Relaxed point defects in MgHf5N6 (C2/m)

Each is one defect in a periodic cell, named by the atoms that it adds and removes. Nearby atoms may have rearranged, and its site needn't be the most stable one. Unless it was free, the lattice is the bulk crystal's, which may come from another functional.

Cu in place of one Mg atom (CuHf30Mg5N36), relaxed in r2SCAN:
72
Lattice="-3.683 0 10.3889 4.5778 -4.7743 10.3823 9.1556 0 20.7646" pbc="T T T"
Hf 0.909 -1.583 5.179
Hf 2.736 -1.544 7.768
N 3.633 -3.145 9.042
N 0.913 -1.576 9.084
Hf -0.927 -1.586 10.39
Hf 4.571 -1.6 10.374
N 2.731 -1.578 11.682
Hf 3.655 -3.231 12.959
Hf 0.903 -1.555 12.982
N 4.545 -4.772 14.296
N 1.834 -3.198 14.279
N -0.922 -1.571 14.279
N 4.576 -1.574 14.274
Mg 2.732 -4.773 15.579
Hf 5.487 -3.188 15.563
Hf 2.734 -1.58 15.575
N 6.42 -4.773 16.822
N 3.634 -3.197 16.878
N 0.89 -1.573 16.874
N 6.389 -1.573 16.875
Hf 4.582 -4.772 18.151
Hf 1.792 -3.222 18.191
Hf 7.314 -3.228 18.15
Hf 4.568 -1.555 18.17
N 2.77 -4.774 19.436
N 8.212 -1.627 19.424
N 8.213 -4.773 19.497
N 5.49 -3.195 19.467
N 2.743 -1.579 19.47
Mg 6.403 -4.773 20.761
Hf 3.65 -3.184 20.772
Hf 9.149 -3.169 20.757
Hf 6.43 -1.565 20.764
Cu 1.299 -4.758 20.914
N 4.592 -4.772 22.032
N 7.309 -3.193 22.065
N 1.821 -3.128 22.116
N 4.555 -1.578 22.065
Hf 8.234 -1.539 23.341
Hf 2.729 -4.773 23.367
Hf 8.239 -4.772 23.358
Hf 5.481 -3.216 23.364
Hf 2.734 -1.541 23.386
N 6.373 -4.773 24.688
N 3.656 -3.2 24.661
N 9.154 -3.196 24.657
N 6.411 -1.573 24.661
Mg 4.561 -4.772 25.954
Mg 10.064 -4.772 25.97
Hf 7.312 -3.192 25.957
Hf 4.555 -1.58 25.969
N 8.253 -4.773 27.229
N 5.468 -3.197 27.256
N 10.967 -3.198 27.257
N 8.212 -1.574 27.26
Hf 6.388 -4.772 28.558
Hf 11.912 -4.773 28.579
Hf 9.146 -3.215 28.553
Hf 6.369 -1.55 28.574
N 10.038 -4.772 29.88
N 7.321 -3.192 29.853
Hf 11.007 -3.205 31.146
Mg 8.225 -4.772 31.156
N 6.409 -4.772 32.42
N 9.132 -3.193 32.447
N 11.853 -4.773 32.457
N 6.397 -1.641 32.494
Hf 10.041 -4.772 33.764
Hf 7.312 -3.229 33.767
N 8.188 -4.773 35.094
Hf 9.133 -3.191 36.351
N 10.077 -4.773 37.622

Cu in place of one Hf atom (CuHf29Mg6N36), relaxed in r2SCAN:
72
Lattice="-3.683 0 10.3889 4.5778 -4.7743 10.3823 9.1556 0 20.7646" pbc="T T T"
N 0.022 -0.051 3.956
Hf 0.918 -1.604 5.244
Hf 2.738 -1.551 7.817
N 3.676 -3.199 9.097
N 0.917 -1.578 9.095
N 3.645 -0.002 9.113
Mg 4.57 -4.753 10.405
Hf 1.843 -3.159 10.424
Hf -0.925 -1.576 10.392
Hf 4.546 -1.583 10.425
N 2.702 -1.52 11.647
Cu 3.871 -3.517 12.839
Hf 0.964 -1.565 12.976
Hf 3.657 -0.048 12.984
N 1.732 -3.164 14.323
N -0.934 -1.567 14.273
N 4.609 -1.52 14.323
Mg 2.749 -4.728 15.53
Hf 5.471 -3.16 15.542
Hf 2.763 -1.59 15.534
Mg -0.02 -0.007 15.575
N 6.425 -4.768 16.825
N 3.639 -3.196 16.868
N 0.892 -1.578 16.883
N 6.397 -1.578 16.87
N 3.668 -0.002 16.854
Hf 4.576 -1.551 18.148
Hf 4.575 -4.767 18.17
Hf 1.816 -3.216 18.174
Hf 7.328 -3.221 18.169
N 2.704 -4.771 19.497
N 5.498 -3.197 19.468
N 2.739 -1.579 19.471
N 8.255 -1.574 19.469
Hf 3.668 -3.194 20.738
Hf 6.396 -1.603 20.723
Mg 6.399 -4.761 20.769
Hf 9.156 -3.196 20.773
Mg 3.654 -0.009 20.783
N 1.892 -3.167 22.03
N 7.285 -0.05 22.018
N 4.57 -4.766 22.058
N 7.315 -3.164 22.078
N 4.567 -1.569 22.085
Hf 2.71 -4.753 23.373
Hf 5.48 -3.209 23.363
Hf 2.676 -1.558 23.382
Hf 8.236 -1.533 23.366
N 6.37 -4.767 24.69
N 3.65 -3.192 24.652
N 9.156 -3.165 24.652
N 6.416 -1.558 24.656
Mg 10.068 -4.762 25.963
Hf 7.316 -3.194 25.959
Hf 4.56 -1.573 25.963
N 5.47 -3.196 27.257
N 10.966 -3.198 27.267
N 8.216 -1.574 27.261
Hf 6.393 -4.76 28.559
Hf 11.893 -4.767 28.559
Hf 9.142 -3.221 28.564
Hf 6.395 -1.545 28.556
N 10.046 -4.769 29.905
N 7.317 -3.197 29.861
N 6.419 -4.769 32.43
N 9.139 -3.192 32.466
N 6.376 -1.563 32.461
Hf 10.1 -4.728 33.756
Hf 7.31 -3.213 33.756
N 8.219 -4.768 35.062
Hf 9.117 -3.192 36.381
N 10.083 -4.769 37.622

Cu in place of one N atom (CuHf30Mg6N35), relaxed in r2SCAN:
72
Lattice="-3.683 0 10.3889 4.5778 -4.7743 10.3823 9.1556 0 20.7646" pbc="T T T"
N -0.054 -0.019 3.971
Hf 0.905 -1.582 5.209
Mg -1.843 -0.002 5.217
Hf 2.749 -1.559 7.784
N 3.633 -3.192 9.044
N 0.915 -1.571 9.081
N -1.84 -0.03 9.066
Hf 4.508 -1.509 10.313
Hf 1.842 -3.185 10.394
Hf -0.927 -1.56 10.405
N 2.695 -1.547 11.674
N 0.058 -0.015 11.654
Hf 0.922 -1.549 12.982
Hf 3.666 -0.03 12.979
Hf 3.554 -3.22 13.067
Hf -1.796 -0.08 13.068
N 1.787 -3.199 14.323
N -0.901 -1.612 14.32
N 4.576 -1.54 14.326
Hf 5.491 -3.189 15.53
Hf -0.009 -3.179 15.619
Hf 2.751 -1.572 15.589
N 6.436 -4.768 16.845
N 3.643 -3.194 16.883
N 0.897 -1.57 16.881
N 6.405 -1.572 16.871
Hf 7.33 -3.201 18.146
Hf 4.574 -4.767 18.159
Hf 1.818 -3.211 18.208
Hf 4.572 -1.543 18.158
Hf 1.827 -0.005 18.168
N 5.548 -3.186 19.436
N 8.246 -1.591 19.447
N 2.766 -1.545 19.432
N 8.211 -4.726 19.465
Hf 3.757 -3.2 20.685
Mg 9.097 -0.107 20.683
Mg 6.407 -4.769 20.772
Hf 6.4 -1.567 20.765
Mg 3.641 -0.015 20.778
Cu 1.79 -3.23 22.025
N 7.289 -0.022 22.044
N 7.317 -3.183 22.073
N 4.6 -1.558 22.07
Hf 5.462 -3.228 23.361
Hf 2.739 -1.519 23.414
Hf 8.252 -1.532 23.366
Hf 5.483 -0.012 23.37
N 6.38 -4.766 24.691
N 3.7 -3.206 24.709
N 9.162 -3.196 24.66
N 6.41 -1.581 24.659
Hf 7.322 -3.187 25.947
Mg 4.577 -4.769 25.975
Mg 10.067 -4.768 25.965
Hf 4.566 -1.594 25.958
N 8.256 -4.752 27.235
N 5.512 -0.001 27.234
N 5.487 -3.189 27.26
N 10.963 -3.195 27.253
N 8.223 -1.582 27.258
Hf 11.902 -4.747 28.544
Hf 6.414 -1.548 28.547
Hf 9.157 -3.216 28.562
N 7.324 -3.186 29.849
N 10.044 -4.769 29.879
Hf 5.487 -3.188 31.165
N 6.414 -4.735 32.427
N 9.135 -3.191 32.459
N 6.391 -1.639 32.453
Hf 7.298 -3.211 33.756
N 8.216 -4.755 35.088

Ga in place of one Mg atom (GaHf30Mg5N36), relaxed in r2SCAN:
72
Lattice="-3.683 0 10.3889 4.5778 -4.7743 10.3823 9.1556 0 20.7646" pbc="T T T"
Ga 0 0 0
N -0.034 0 3.923
Hf 0.91 -1.584 5.193
Mg -1.842 0 5.194
N 1.858 0 6.475
Hf 2.744 -1.553 7.79
Hf -0.007 0 7.795
N 3.698 -3.236 9.118
N 0.923 -1.571 9.085
N 3.63 0 9.112
N -1.924 0 9.154
Hf -0.912 -1.593 10.387
Hf 4.578 -1.566 10.382
Mg 1.825 0 10.388
N 2.729 -1.576 11.681
N 0.014 0 11.652
Hf 3.648 -3.216 12.992
Hf 0.9 -1.55 12.981
Hf -1.841 0 12.994
Hf 3.654 0 12.982
N 1.831 -3.198 14.28
N -0.923 -1.575 14.282
N 4.589 -1.575 14.275
N 1.793 0 14.312
Hf 5.488 -3.191 15.575
Hf 2.736 -1.586 15.577
Mg -0.014 0 15.582
Mg 5.487 0 15.571
N 3.679 0 16.842
N 3.642 -3.198 16.874
N 0.884 -1.575 16.878
N 6.396 -1.575 16.872
Hf 1.825 -3.216 18.161
Hf 7.322 -3.222 18.172
Hf 4.573 -1.55 18.172
Hf 1.818 0 18.172
Hf 7.314 0 18.159
N 5.501 -3.203 19.467
N 2.743 -1.576 19.472
N 8.276 -1.538 19.5
N 5.458 0 19.502
Hf 3.666 -3.181 20.769
Hf 9.156 -3.208 20.765
Hf 6.385 -1.593 20.766
Mg 3.648 0 20.766
N 1.774 -3.236 22.036
N 1.842 0 22.041
N 7.396 0 21.999
N 7.307 -3.198 22.064
N 4.55 -1.571 22.069
Hf 5.478 -3.224 23.364
Hf 2.729 -1.553 23.363
Hf 8.226 -1.558 23.374
Hf 5.479 0 23.358
N 3.655 -3.199 24.664
N 9.167 -3.2 24.657
N 6.408 -1.576 24.662
N 3.614 0 24.678
Hf 7.314 -3.188 25.959
Hf 4.563 -1.584 25.96
N 5.507 0 27.23
N 5.461 -3.2 27.261
N 10.973 -3.199 27.254
N 8.22 -1.576 27.256
Hf 6.403 -1.558 28.544
Hf 9.15 -3.224 28.554
N 7.321 -3.198 29.854
Hf 10.963 -3.181 31.149
N 6.352 -1.538 32.418
N 9.127 -3.203 32.451
Hf 7.306 -3.222 33.746
Hf 9.141 -3.191 36.343

Ga in place of one Hf atom (GaHf29Mg6N36), relaxed in r2SCAN:
72
Lattice="-3.683 0 10.3889 4.5778 -4.7743 10.3823 9.1556 0 20.7646" pbc="T T T"
Hf 0.93 -1.565 5.204
Hf 2.753 -1.547 7.788
N 3.669 -3.187 9.095
N 0.928 -1.575 9.09
Mg 4.579 -4.773 10.387
Hf -0.925 -1.575 10.395
N 2.769 -1.549 11.732
Hf 3.66 -3.215 12.981
Hf 0.896 -1.555 12.984
Ga 3.659 0 12.979
N 4.552 -1.55 14.229
N 4.551 -4.772 14.312
N 1.841 -3.19 14.278
N -0.92 -1.573 14.29
Mg 2.743 -4.772 15.574
Hf 5.507 -3.205 15.586
Hf 2.736 -1.585 15.585
N 6.436 -4.772 16.843
N 3.652 -3.187 16.866
N 0.892 -1.571 16.872
N 6.394 -1.575 16.872
Hf 4.566 -4.772 18.174
Hf 1.82 -3.224 18.175
Hf 7.331 -3.223 18.17
Hf 4.568 -1.547 18.174
N 2.703 -4.772 19.508
N 8.219 -4.773 19.508
N 5.506 -3.195 19.473
N 2.746 -1.571 19.478
N 8.247 -1.583 19.478
Mg 6.432 -4.773 20.803
Hf 3.653 -3.196 20.777
Hf 0.903 -1.585 20.765
Hf 6.392 -1.565 20.758
N 4.606 -4.772 22.04
N 1.798 -3.189 22.073
N 7.346 -3.221 22.114
N 4.557 -1.574 22.061
Hf 2.733 -4.773 23.371
Hf 5.475 -3.215 23.367
Hf 2.742 -1.554 23.366
Hf 8.238 -1.556 23.364
N 9.131 -3.219 24.613
N 6.432 -4.772 24.651
N 3.658 -3.197 24.672
N 6.419 -1.58 24.661
Mg 10.044 -4.773 25.922
Mg 4.566 -4.772 25.964
Hf 7.314 -3.185 25.968
Hf 4.563 -1.574 25.955
N 8.259 -4.772 27.218
N 8.23 -1.582 27.248
N 5.469 -3.2 27.254
N 10.972 -3.195 27.254
Hf 6.397 -4.772 28.558
Hf 11.91 -4.773 28.552
Hf 9.145 -3.223 28.556
Hf 6.397 -1.547 28.557
N 10.04 -4.772 29.883
N 7.324 -3.2 29.861
Hf 5.48 -3.186 31.148
Hf 10.969 -3.205 31.14
Mg 8.228 -4.772 31.151
N 11.926 -4.772 32.414
N 9.134 -3.197 32.443
N 6.362 -4.773 32.463
N 6.375 -1.581 32.455
Hf 10.06 -4.772 33.744
Hf 7.32 -3.216 33.748
N 8.186 -4.772 35.076
Hf 9.141 -3.196 36.337
N 10.09 -4.772 37.608

Ga in place of one N atom (GaHf30Mg6N35), relaxed in r2SCAN:
72
Lattice="-3.683 0 10.3889 4.5778 -4.7743 10.3823 9.1556 0 20.7646" pbc="T T T"
N -0.051 -0.018 3.981
Hf 0.906 -1.591 5.211
Mg -1.842 -0.004 5.22
Hf 2.745 -1.549 7.781
N 3.63 -3.184 9.031
N 0.918 -1.571 9.084
N -1.831 -0.031 9.06
Hf 4.51 -1.474 10.313
Hf 1.839 -3.183 10.393
Hf -0.922 -1.568 10.4
N 2.693 -1.536 11.677
N 0.06 -0.013 11.659
Hf 0.923 -1.552 12.985
Hf 3.661 -0.013 12.984
Hf 3.547 -3.212 13.088
Hf -1.78 -0.087 13.094
N 1.776 -3.201 14.335
N -0.889 -1.622 14.332
N 4.575 -1.54 14.326
Hf -0.013 -3.184 15.622
Hf 5.492 -3.186 15.554
Hf 2.744 -1.57 15.595
N 6.436 -4.771 16.838
N 3.639 -3.191 16.885
N 0.897 -1.569 16.885
N 6.399 -1.564 16.862
Hf 7.333 -3.199 18.135
Hf 4.58 -4.769 18.156
Hf 1.819 -3.212 18.199
Hf 4.58 -1.54 18.154
N 5.555 -3.187 19.427
N 8.243 -1.596 19.439
N 2.767 -1.542 19.424
N 8.197 -4.716 19.452
Mg 9.076 -0.147 20.644
Hf 3.776 -3.192 20.692
Mg 6.406 -4.767 20.771
Hf 6.403 -1.569 20.759
Mg 3.645 -0.012 20.776
Ga 1.76 -3.274 21.996
N 7.282 -0.029 22.047
N 7.318 -3.179 22.074
N 4.602 -1.559 22.072
Hf 5.476 -3.222 23.368
Hf 2.734 -1.519 23.418
Hf 8.251 -1.533 23.368
Hf 5.482 -0.006 23.372
N 6.379 -4.767 24.695
N 3.696 -3.204 24.708
N 9.163 -3.196 24.662
N 6.414 -1.576 24.659
Hf 7.324 -3.186 25.949
Mg 4.58 -4.77 25.978
Mg 10.065 -4.768 25.964
Hf 4.57 -1.589 25.968
N 8.258 -4.757 27.235
N 5.488 -3.193 27.252
N 10.964 -3.196 27.258
N 8.224 -1.578 27.261
Hf 6.404 -4.765 28.545
Hf 11.895 -4.758 28.537
Hf 6.411 -1.556 28.54
Hf 9.155 -3.217 28.563
N 10.043 -4.764 29.884
N 7.329 -3.185 29.854
Hf 5.484 -3.187 31.156
N 6.413 -4.734 32.429
N 9.136 -3.193 32.459
N 6.394 -1.649 32.454
Hf 7.301 -3.209 33.76
N 8.218 -4.757 35.09
N 10.095 -4.772 37.622

Sn in place of one Mg atom (Hf30Mg5N36Sn), relaxed in r2SCAN:
72
Lattice="-3.683 0 10.3889 4.5778 -4.7743 10.3823 9.1556 0 20.7646" pbc="T T T"
Hf 0.913 -1.583 5.195
Hf 2.747 -1.548 7.785
N 3.685 -3.203 9.09
N 0.931 -1.563 9.078
Hf -0.879 -1.608 10.39
N 2.733 -1.574 11.682
Hf 3.638 -3.199 13.027
Hf 0.905 -1.543 12.986
N 4.545 -4.772 14.311
N 1.83 -3.198 14.288
N -0.917 -1.573 14.289
N 4.595 -1.566 14.28
Mg 2.74 -4.773 15.578
Hf -0.01 -3.187 15.578
Hf 5.491 -3.187 15.577
Hf 2.739 -1.584 15.579
N 6.441 -4.773 16.856
N 3.651 -3.198 16.868
N 0.884 -1.566 16.875
N 6.396 -1.573 16.867
Hf 1.841 -3.198 18.13
Hf 4.582 -4.771 18.174
Hf 7.325 -3.222 18.168
Hf 4.572 -1.543 18.171
N 2.701 -4.773 19.505
N 8.204 -4.772 19.487
N 5.508 -3.208 19.46
N 2.747 -1.574 19.474
N 8.264 -1.566 19.474
Sn 0.899 -4.772 20.773
Mg 6.407 -4.773 20.775
Hf 3.699 -3.163 20.771
Hf 6.358 -1.608 20.767
Hf 0.898 -1.534 20.771
N 4.599 -4.772 22.034
N 1.794 -3.202 22.067
N 7.311 -3.197 22.065
N 4.548 -1.562 22.078
Hf 2.761 -4.773 23.408
Hf 8.23 -4.773 23.368
Hf 5.482 -3.227 23.368
Hf 8.216 -1.572 23.409
Hf 2.734 -1.548 23.371
N 6.375 -4.772 24.7
N 3.661 -3.197 24.671
N 9.172 -3.204 24.663
N 6.407 -1.572 24.67
Mg 4.572 -4.772 25.969
Mg 10.064 -4.772 25.951
Hf 7.317 -3.187 25.961
Hf 4.568 -1.583 25.96
N 8.26 -4.772 27.22
N 5.463 -3.204 27.256
N 10.974 -3.196 27.25
N 8.23 -1.572 27.251
Hf 11.876 -4.773 28.512
Hf 6.418 -1.572 28.512
Hf 6.405 -4.773 28.552
Hf 9.151 -3.227 28.553
N 10.036 -4.772 29.885
N 7.325 -3.196 29.856
Mg 8.228 -4.773 31.146
Hf 5.476 -3.236 31.153
Hf 10.936 -3.162 31.15
N 6.43 -4.773 32.434
N 11.935 -4.773 32.415
N 6.371 -1.568 32.448
N 9.126 -3.208 32.459
Hf 10.053 -4.772 33.746
Hf 7.313 -3.222 33.753
N 8.193 -4.773 35.065
N 10.091 -4.772 37.609

Sn in place of one Hf atom (Hf29Mg6N36Sn), relaxed in r2SCAN:
72
Lattice="-3.683 0 10.3889 4.5778 -4.7743 10.3823 9.1556 0 20.7646" pbc="T T T"
Hf 0.934 -1.564 5.202
Hf 2.762 -1.549 7.786
N 3.663 -3.197 9.095
N 0.929 -1.576 9.085
Hf -0.925 -1.57 10.4
N 2.758 -1.574 11.713
Hf 3.66 -3.245 12.981
Hf 0.855 -1.569 12.99
N 4.563 -1.575 14.25
N 4.553 -4.772 14.321
N 1.846 -3.19 14.281
N -0.924 -1.567 14.305
Mg 2.739 -4.773 15.578
Hf 5.512 -3.207 15.585
Hf 2.722 -1.605 15.624
N 6.429 -4.772 16.849
N 3.658 -3.198 16.867
N 0.883 -1.57 16.871
N 6.392 -1.576 16.876
Hf 4.557 -4.772 18.173
Hf 1.819 -3.221 18.175
Hf 7.339 -3.221 18.168
Hf 4.559 -1.549 18.175
N 2.703 -4.772 19.507
N 8.216 -4.773 19.509
N 5.507 -3.195 19.468
N 2.755 -1.57 19.479
N 8.241 -1.573 19.478
Hf 0.915 -1.604 20.726
Mg 0.9 -4.772 20.772
Mg 6.412 -4.772 20.773
Hf 3.653 -3.2 20.782
Hf 6.387 -1.563 20.759
N 4.615 -4.772 22.032
N 4.562 -1.567 22.046
N 1.792 -3.19 22.07
N 7.335 -3.196 22.094
Hf 2.739 -4.772 23.367
Sn 8.239 -4.772 23.362
Hf 5.433 -3.202 23.372
Hf 2.783 -1.568 23.361
Hf 8.238 -1.525 23.363
N 9.14 -3.196 24.632
N 6.41 -4.772 24.67
N 3.654 -3.203 24.687
N 6.424 -1.58 24.663
Mg 4.562 -4.772 25.97
Mg 10.064 -4.773 25.954
Hf 7.3 -3.166 26.007
Hf 4.563 -1.57 25.95
N 8.26 -4.772 27.217
N 8.236 -1.573 27.249
N 5.461 -3.201 27.253
N 10.97 -3.195 27.259
Hf 6.397 -4.772 28.557
Hf 11.92 -4.772 28.553
Hf 9.137 -3.221 28.558
Hf 6.396 -1.549 28.558
N 10.047 -4.772 29.877
N 7.333 -3.201 29.862
Mg 8.233 -4.772 31.145
Hf 5.493 -3.167 31.108
Hf 10.965 -3.207 31.141
N 6.385 -4.772 32.444
N 11.924 -4.772 32.405
N 9.14 -3.203 32.428
N 6.37 -1.58 32.452
Hf 10.055 -4.772 33.748
Hf 7.361 -3.202 33.743
N 8.179 -4.773 35.083
Hf 9.14 -3.201 36.333
N 10.091 -4.772 37.608

Sn in place of one N atom (Hf30Mg6N35Sn), relaxed in r2SCAN:
72
Lattice="-3.683 0 10.3889 4.5778 -4.7743 10.3823 9.1556 0 20.7646" pbc="T T T"
N -0.053 -0.02 3.992
N 1.86 0 6.441
Hf 2.742 -1.545 7.775
N 3.622 -3.178 9.017
N 0.922 -1.571 9.083
N -1.825 -0.038 9.052
Hf 4.49 -1.388 10.269
Hf 1.84 -3.176 10.403
Hf -0.914 -1.565 10.406
N 2.695 -1.526 11.672
N 0.072 -0.009 11.657
Hf 0.923 -1.555 12.994
Hf 3.656 -0.011 12.986
Hf 3.466 -3.201 13.162
Hf -1.727 -0.145 13.165
N 4.576 -1.537 14.327
N 1.754 -3.212 14.373
N -0.876 -1.641 14.367
Hf -0.016 -3.19 15.617
Hf 5.486 -3.185 15.556
Hf 2.734 -1.564 15.609
N 3.636 -3.189 16.882
N 0.892 -1.567 16.896
N 6.399 -1.553 16.853
Hf 4.585 -4.767 18.15
Hf 7.328 -3.202 18.119
Hf 4.581 -1.535 18.142
Hf 1.832 -3.205 18.203
N 8.176 -4.691 19.426
N 5.585 -3.188 19.406
N 8.23 -1.619 19.399
N 2.773 -1.533 19.424
Hf 3.864 -3.183 20.646
Mg 9.028 -0.238 20.564
Mg 6.409 -4.768 20.771
Hf 6.4 -1.57 20.763
Mg 3.65 -0.007 20.77
Sn 1.724 -3.33 21.958
N 7.324 -3.171 22.072
N 4.6 -1.558 22.068
N 7.276 -0.032 22.053
Hf 5.483 -3.224 23.37
Hf 2.762 -1.468 23.444
Hf 8.249 -1.529 23.375
Hf 5.476 -0.008 23.37
N 6.376 -4.766 24.703
N 3.696 -3.208 24.711
N 9.164 -3.194 24.662
N 6.417 -1.576 24.663
Hf 7.325 -3.189 25.947
Mg 4.592 -4.768 25.994
Mg 10.058 -4.764 25.967
Hf 4.572 -1.589 25.963
Hf 10.058 -1.6 25.991
Mg 7.308 -0.013 26
N 8.264 -4.753 27.232
N 5.492 -3.187 27.244
N 10.96 -3.2 27.269
N 8.221 -1.579 27.26
N 5.516 -0.002 27.259
Hf 6.411 -4.755 28.533
Hf 11.884 -4.754 28.524
Hf 6.426 -1.565 28.528
Hf 9.149 -3.215 28.569
N 10.052 -4.759 29.88
N 7.329 -3.179 29.856
Hf 5.485 -3.188 31.157
N 6.415 -4.731 32.429
N 9.135 -3.194 32.459
N 6.394 -1.657 32.458
Hf 7.304 -3.216 33.759
N 8.215 -4.747 35.119

Sc in place of one Mg atom (Hf30Mg5N36Sc), relaxed in r2SCAN:
72
Lattice="-3.683 0 10.3889 4.5778 -4.7743 10.3823 9.1556 0 20.7646" pbc="T T T"
Hf 0.919 -1.582 5.191
Hf 2.755 -1.556 7.79
N 3.668 -3.181 9.075
N 0.921 -1.574 9.087
Hf -0.921 -1.584 10.392
N 2.73 -1.574 11.687
Hf 3.662 -3.219 12.989
Hf 0.904 -1.548 12.989
N 4.546 -4.772 14.315
N 1.834 -3.195 14.281
N -0.913 -1.573 14.286
N 4.586 -1.571 14.281
Mg 2.74 -4.773 15.578
Hf 5.497 -3.188 15.573
Hf 2.739 -1.581 15.579
N 6.435 -4.772 16.85
N 3.646 -3.195 16.875
N 0.893 -1.571 16.875
N 6.392 -1.573 16.87
Hf 4.566 -4.772 18.177
Hf 1.817 -3.219 18.167
Hf 7.332 -3.215 18.172
Hf 4.574 -1.548 18.168
N 2.731 -4.772 19.488
N 8.212 -4.772 19.501
N 5.499 -3.196 19.469
N 2.75 -1.574 19.47
N 8.245 -1.589 19.457
Sc 0.899 -4.772 20.772
Mg 6.405 -4.773 20.77
Hf 3.657 -3.186 20.774
Hf 0.898 -1.572 20.772
Hf 6.4 -1.584 20.765
N 4.598 -4.772 22.037
N 1.81 -3.181 22.082
N 7.308 -3.196 22.069
N 4.559 -1.574 22.069
Hf 2.735 -4.772 23.382
Hf 8.24 -4.773 23.365
Hf 5.482 -3.223 23.371
Hf 2.728 -1.556 23.365
Hf 8.24 -1.552 23.371
N 6.375 -4.772 24.692
N 3.665 -3.198 24.669
N 9.163 -3.199 24.663
N 6.412 -1.576 24.663
Mg 4.565 -4.772 25.966
Mg 10.071 -4.772 25.954
Hf 7.317 -3.19 25.961
Hf 4.562 -1.582 25.965
N 8.261 -4.772 27.228
N 5.471 -3.2 27.257
N 10.97 -3.197 27.253
N 8.224 -1.576 27.258
Hf 11.901 -4.773 28.538
Hf 9.151 -3.222 28.55
Hf 6.394 -1.551 28.549
Hf 6.395 -4.772 28.556
N 10.038 -4.772 29.883
N 7.328 -3.196 29.852
Hf 10.978 -3.186 31.148
Mg 8.229 -4.773 31.151
Hf 5.476 -3.198 31.154
N 6.422 -4.772 32.421
N 11.904 -4.772 32.432
N 9.136 -3.196 32.451
N 6.388 -1.589 32.464
Hf 10.068 -4.772 33.744
Hf 7.305 -3.214 33.747
N 8.199 -4.772 35.071
Hf 9.14 -3.188 36.347
N 10.09 -4.772 37.605

Sc in place of one Hf atom (Hf29Mg6N36Sc), relaxed in r2SCAN:
72
Lattice="-3.683 0 10.3889 4.5778 -4.7743 10.3823 9.1556 0 20.7646" pbc="T T T"
Mg -0.002 0 0.002
N -0.03 0 3.923
Hf 0.918 -1.577 5.2
Mg -1.84 0 5.192
N 1.86 0 6.467
Hf 2.745 -1.552 7.788
Hf -0.01 0 7.793
N 3.671 -3.196 9.088
N 0.919 -1.577 9.086
N -1.874 0 9.121
N 3.637 0 9.116
Hf -0.93 -1.582 10.388
Hf 4.577 -1.582 10.386
Mg 1.838 0 10.405
N 2.728 -1.593 11.683
N 0.014 0 11.657
Hf 3.657 -3.207 12.98
Hf 0.907 -1.553 12.981
Hf -1.85 0 12.986
Sc 3.657 0 12.98
N 1.832 -3.197 14.277
N -0.923 -1.577 14.282
N 4.586 -1.593 14.276
N 1.802 0 14.302
Hf 5.495 -3.197 15.582
Hf 2.737 -1.582 15.573
Mg -0.013 0 15.577
Mg 5.476 0 15.554
N 3.677 0 16.844
N 3.643 -3.196 16.871
N 0.887 -1.575 16.877
N 6.395 -1.577 16.873
Hf 1.816 -3.223 18.174
Hf 7.323 -3.222 18.17
Hf 4.569 -1.552 18.171
Hf 1.816 0 18.174
Hf 7.324 0 18.166
N 5.497 -3.197 19.469
N 2.744 -1.575 19.47
N 8.248 -1.579 19.47
N 5.455 0 19.492
Hf 3.648 -3.192 20.77
Hf 9.155 -3.193 20.768
Hf 6.396 -1.577 20.759
Mg 3.644 0 20.77
N 1.829 0 22.046
N 7.344 0 22.036
N 1.799 -3.197 22.07
N 7.305 -3.181 22.066
N 4.555 -1.577 22.066
Hf 5.485 -3.221 23.363
Hf 2.724 -1.553 23.367
Hf 8.235 -1.567 23.362
Hf 5.481 0 23.362
N 3.654 -3.197 24.664
N 9.164 -3.181 24.658
N 6.41 -1.577 24.66
N 3.618 0 24.691
Hf 7.315 -3.193 25.955
Hf 4.561 -1.582 25.96
N 5.505 0 27.227
N 5.465 -3.199 27.26
N 10.972 -3.197 27.255
N 8.221 -1.579 27.254
Hf 9.147 -3.222 28.553
Hf 6.393 -1.551 28.556
N 7.322 -3.199 29.853
Hf 10.974 -3.197 31.141
N 9.132 -3.197 32.449
N 6.376 -1.577 32.453
Hf 7.302 -3.221 33.749
Hf 9.139 -3.192 36.342
